Relaxed structures from a DFT study of the etch step *Al + *NH2 + HCl(g) → *Al-Cl + NH3(g) (HCl turning NH2 into NH3) on AlN(0001), with NH2 on three in four of the top Al atoms and NH3 on the rest

They can include metastable forms, forms that only their symmetry keeps from distorting, and reference structures, such as a clean host or a free molecule. Many lattices were held, and may come from another functional. Learned potentials proposed many of the starting structures, and made any amorphous part.

A slab (48 Al, 1 Cl, 34 H and 59 N atoms), relaxed in r2SCAN+rVV10 with the first 57 atoms held:
142
Lattice="10.7517 0 0 -5.3759 9.3113 0 0 0 27.5" pbc="T T F"
H 1.787 0.009 6
H -0.886 1.552 6
H 1.786 3.095 6
H 7.163 3.113 6
H 4.49 4.656 6
H 1.787 6.216 6
H 7.163 6.199 6
H -0.885 7.759 6
H 1.787 9.303 6
N 7.169 0.002 7.022
N 4.48 1.552 7.023
N 9.854 1.552 7.022
N 1.793 3.106 7.022
N 7.169 3.103 7.022
N -0.896 4.656 7.023
N 4.478 4.656 7.022
N -3.583 6.209 7.023
N 1.793 6.206 7.022
N -0.897 7.76 7.023
N 4.48 7.759 7.023
N -3.583 9.31 7.023
Al 3.621 0.063 7.587
Al 0.896 1.552 7.617
Al 6.199 1.552 7.587
Al 3.62 3.041 7.587
Al -1.755 3.167 7.587
Al 0.823 4.656 7.587
Al 6.272 4.656 7.617
Al -1.755 6.144 7.587
Al 3.62 6.271 7.587
Al 0.896 7.76 7.617
Al 6.199 7.759 7.587
Al 3.621 9.248 7.587
N 3.584 0 9.482
N 8.96 0 9.482
N 0.896 1.552 9.482
N 6.272 1.552 9.482
N -1.792 3.104 9.482
N 3.584 3.104 9.482
N 0.896 4.656 9.482
N 6.272 4.656 9.482
N -1.792 6.207 9.482
N 3.584 6.207 9.482
N -4.48 7.759 9.482
N 0.896 7.759 9.482
Al 1.792 0 10.07
Al 7.168 0 10.07
Al -0.896 1.552 10.07
Al 4.48 1.552 10.07
Al 1.792 3.104 10.07
Al 7.168 3.104 10.07
Al -0.896 4.656 10.07
Al 4.48 4.656 10.07
Al -3.584 6.207 10.07
Al 1.792 6.207 10.07
Al -0.896 7.759 10.07
Al 4.48 7.759 10.07
N 1.796 0.005 11.948
N -0.89 1.548 11.946
N 1.787 3.103 11.945
N 7.167 3.109 11.949
N 4.484 4.654 11.947
N 1.792 6.213 11.948
N 7.162 6.207 11.949
N -0.891 7.754 11.95
N 4.481 1.552 11.957
N -0.897 4.656 11.955
N 4.481 7.76 11.958
N 1.786 9.308 11.954
Al 8.958 0.004 12.554
Al 0.9 1.553 12.577
Al 6.277 1.559 12.558
Al 3.576 3.109 12.561
Al 8.961 3.096 12.56
Al 0.901 4.659 12.563
Al 6.271 4.658 12.58
Al -1.801 6.208 12.566
Al 3.583 6.2 12.562
Al -4.471 7.766 12.565
Al 0.893 7.752 12.579
Al -1.789 9.303 12.564
N 8.944 0 14.439
N 0.901 1.551 14.447
N 6.283 1.56 14.449
N 3.571 3.103 14.437
N 8.968 3.087 14.434
N 0.899 4.669 14.437
N -1.812 6.203 14.447
N 3.591 6.199 14.44
N -4.473 7.782 14.446
N -1.773 9.298 14.444
N 6.27 4.659 14.454
N 0.895 7.757 14.466
Al 4.481 1.556 14.968
Al -0.896 4.65 14.975
Al 4.481 7.758 14.968
Al 1.785 9.31 15.002
Al 1.813 0.021 15.079
Al -0.884 1.541 15.074
Al 1.775 3.107 15.079
Al 7.186 3.125 15.079
Al 4.48 4.644 15.073
Al 1.807 6.205 15.097
Al 7.145 6.216 15.081
Al -0.898 7.736 15.086
N 1.985 0.171 16.913
N -0.762 1.377 16.908
N 4.448 1.646 16.894
N 1.614 3.207 16.911
N 7.271 3.295 16.92
N 4.507 4.497 16.919
N -0.935 4.6 16.896
N 1.882 6.216 16.92
N 6.952 6.287 16.92
N -0.87 7.559 16.92
N 4.481 7.834 16.89
H 4.531 2.652 17.145
Cl 7.142 0.057 17.242
H 3.531 1.255 17.177
H -0.158 4.001 17.207
H -1.854 4.195 17.177
H -0.794 5.553 17.249
H 5.233 7.221 17.231
H 3.569 7.531 17.238
H 4.638 8.833 17.151
H 5.207 1.129 17.336
H -0.061 2.013 17.28
H 6.38 3.623 17.286
H 1.744 4.132 17.309
H 7.482 2.445 17.428
H 3.628 4.367 17.4
H 5.082 5.168 17.418
H -3.583 7.158 17.387
H -1.709 7.264 17.398
H -2.754 8.859 17.391
H 1.158 0.332 17.474
H 9.162 1.444 17.484
H 1.967 2.485 17.524
H 7.275 5.507 17.481
H 2.66 5.934 17.492
H 1.175 6.681 17.469
H -0.325 8.157 17.524
